Relaxed surfaces of NdMgSb2 (Pbcm)

Miller indices refer to the conventional cell with roughly a = 8.3 Å, b = 8.4 Å, c = 6.3 Å. A slab's termination, or an adsorbate's site, needn't be the most stable one. Unless it was free, the lattice is the bulk crystal's, which may come from another functional.

A (010) slab (8 Mg, 8 Nd and 16 Sb atoms), relaxed in r2SCAN+rVV10:
32
Lattice="6.2926 0 0 0 8.2684 0 0 0 31.2086" pbc="T T F"
Sb 4.719 5.319 7.761
Nd 1.573 6.417 8.126
Sb 0.123 0.678 9.258
Sb 3.023 0.678 9.258
Mg 3.252 3.468 9.306
Mg 6.187 3.468 9.306
Nd 4.719 6.61 10.819
Sb 1.573 5.183 10.905
Sb 4.719 3.108 11.912
Nd 1.573 1.806 12.049
Mg 3.159 4.851 13.515
Mg 6.28 4.851 13.515
Sb 0.029 7.66 13.535
Sb 3.117 7.66 13.535
Nd 4.719 1.804 14.952
Sb 1.573 3.102 15.076
Sb 4.719 5.166 16.133
Nd 1.573 6.464 16.257
Sb 3.175 0.608 17.673
Sb 6.264 0.608 17.673
Mg 0.012 3.418 17.694
Mg 3.134 3.418 17.694
Nd 4.719 6.462 19.16
Sb 1.573 5.161 19.297
Sb 4.719 3.086 20.303
Nd 1.573 1.659 20.39
Mg 0.106 4.8 21.902
Mg 3.041 4.8 21.902
Sb 3.27 7.591 21.951
Sb 6.169 7.591 21.951
Nd 4.719 1.851 23.083
Sb 1.573 2.949 23.447

A (110) slab (8 Mg, 8 Nd and 16 Sb atoms), relaxed in r2SCAN+rVV10:
32
Lattice="6.2926 0 0 0 11.7599 0 0 0 28.0197" pbc="T T F"
Sb 4.719 2.385 7.99
Nd 4.719 10.756 9.182
Nd 4.719 5.092 9.729
Sb 0.137 7.874 9.848
Sb 3.01 7.874 9.848
Sb 1.573 11.395 9.986
Mg 3.164 1.922 10.169
Mg 6.274 1.922 10.169
Mg 0.018 9.684 12.038
Mg 3.128 9.684 12.038
Sb 4.719 0.26 12.23
Sb 0.052 3.896 12.169
Sb 3.094 3.896 12.169
Nd 1.573 6.682 12.715
Nd 1.573 1.043 13.164
Sb 4.719 7.655 13.595
Sb 1.573 9.786 14.424
Nd 4.719 4.637 14.855
Nd 4.719 10.759 15.305
Sb 1.573 5.421 15.79
Sb 3.199 1.785 15.851
Sb 6.24 1.785 15.851
Mg 3.164 7.757 15.982
Mg 6.275 7.757 15.982
Mg 0.018 3.758 17.851
Mg 3.128 3.758 17.851
Sb 4.719 6.046 18.034
Sb 3.283 9.566 18.172
Sb 6.156 9.566 18.172
Nd 1.573 0.589 18.29
Nd 1.573 6.684 18.837
Sb 1.573 3.295 20.03

A (001) slab (8 Mg, 8 Nd and 16 Sb atoms), relaxed in r2SCAN+rVV10:
32
Lattice="8.2684 0 0 0 8.3623 0 0 0 28.1052" pbc="T T F"
Mg 2.659 5.682 8.005
Sb 0.054 6.58 8.034
Sb 4.653 7.481 8.818
Sb 3.233 3.302 9.179
Nd 1.692 0.521 9.483
Nd 6.125 4.767 9.572
Mg 4.897 1.471 10.342
Sb 0.532 6.144 10.849
Sb 7.567 2.044 10.993
Mg 3.372 6.338 11.016
Sb 3.144 0.496 12.439
Nd 1.931 3.512 12.351
Sb 5.121 4.76 12.552
Nd 6.518 7.692 12.61
Mg 4.869 2.127 13.898
Sb 7.66 2.146 13.887
Sb 0.609 6.217 14.218
Mg 3.399 6.235 14.207
Nd 1.751 0.671 15.496
Sb 3.147 3.603 15.553
Sb 5.125 7.866 15.667
Nd 6.338 4.85 15.754
Mg 4.896 2.024 17.089
Sb 0.702 6.318 17.112
Sb 7.737 2.218 17.256
Mg 3.372 6.891 17.763
Nd 2.144 3.595 18.534
Nd 6.577 7.841 18.622
Sb 5.036 5.06 18.927
Sb 3.615 0.881 19.287
Sb 8.214 1.782 20.071
Mg 5.609 2.681 20.1

A (011) slab (12 Mg, 12 Nd and 24 Sb atoms), relaxed in r2SCAN+rVV10:
48
Lattice="8.2684 0 0 0 10.4654 0 0 0 28.8613" pbc="T T F"
Sb 3.48 8.865 7.571
Mg 3.348 1.21 8.013
Mg 4.859 6.524 7.961
Nd 6.613 3.28 8.145
Sb 7.683 6.286 8.145
Sb 3.406 4.187 8.243
Sb 0.541 1.071 8.332
Nd 6.407 9.388 8.752
Nd 1.931 6.706 10.112
Sb 5.124 1.473 10.34
Mg 3.45 9.715 10.442
Mg 4.834 4.573 10.648
Sb 0.664 9.788 10.647
Sb 7.683 4.723 10.662
Nd 1.819 2.441 11.031
Sb 5.172 7.524 11.024
Sb 3.087 4.87 12.826
Nd 6.464 9.965 12.817
Sb 7.651 2.608 13.235
Mg 4.842 2.667 13.166
Sb 0.612 7.815 13.237
Mg 3.41 7.947 13.16
Sb 3.119 0.475 13.465
Nd 6.406 5.774 13.59
Nd 1.862 2.921 15.271
Sb 5.149 8.22 15.396
Sb 7.656 0.88 15.624
Sb 0.617 6.087 15.626
Mg 4.858 0.748 15.702
Mg 3.427 6.028 15.695
Sb 5.182 3.825 16.036
Nd 1.804 9.195 16.044
Sb 3.096 1.171 17.837
Nd 6.449 6.254 17.83
Sb 0.585 3.972 18.199
Mg 3.435 4.122 18.213
Sb 7.604 9.372 18.214
Mg 4.818 9.445 18.419
Sb 3.144 7.222 18.521
Nd 6.337 1.989 18.75
Nd 1.861 9.773 20.11
Sb 7.728 7.624 20.53
Sb 4.863 4.508 20.618
Sb 0.586 2.409 20.716
Nd 1.656 5.415 20.717
Mg 4.92 7.485 20.849
Mg 3.409 2.171 20.9
Sb 4.788 10.296 21.29
